Relaxed structures: Cu2RhCl6

In Cu2RhCl6, every Cl atom was replaced by F, Br or I. Each began in the structure of Cu2RhCl6, and the atoms and the lattice relaxed within its symmetry.

Cu2RhCl6 (R-3), spin-polarized, relaxed in r2SCAN+D3(BJ):
{"group": "R-3", "cell": {"a": 6.127, "c": 17.204}, "sites": [["Cl", "18f", 0.0158, 0.3667, 0.747], ["Cu", "6c", 0, 0, 0.2569], ["Rh", "3a", 0, 0, 0]]}

Cu2RhF6 (R-3), spin-polarized, unstable to distortion according to a learned potential, relaxed in r2SCAN+D3(BJ):
{"group": "R-3", "cell": {"a": 5.32, "c": 14.532}, "sites": [["Cu", "6c", 0, 0, 0.2042], ["F", "18f", 0.0049, 0.7142, 0.9132], ["Rh", "3a", 0, 0, 0]]}

Cu2RhBr6 (R-3), spin-polarized, relaxed in r2SCAN+D3(BJ):
{"group": "R-3", "cell": {"a": 6.411, "c": 17.993}, "sites": [["Br", "18f", 0.0021, 0.3195, 0.0789], ["Cu", "6c", 0, 0, 0.3328], ["Rh", "3a", 0, 0, 0]]}

Cu2RhBr6 (R-3), held on the lattice of Cu2RhCl6, spin-polarized, relaxed in rVV10:
{"group": "R-3", "cell": {"a": 6.19, "c": 17.32}, "sites": [["Br", "18f", 0.0049, 0.6787, 0.0865], ["Cu", "6c", 0, 0, 0.3309], ["Rh", "3a", 0, 0, 0]]}

Cu2RhBr6 (R-3), held on the lattice of Cu2RhCl6, spin-polarized, relaxed in r2SCAN+D3(BJ):
{"group": "R-3", "cell": {"a": 6.128, "c": 17.198}, "sites": [["Br", "18f", 0.004, 0.6788, 0.0847], ["Cu", "6c", 0, 0, 0.3317], ["Rh", "3a", 0, 0, 0]]}
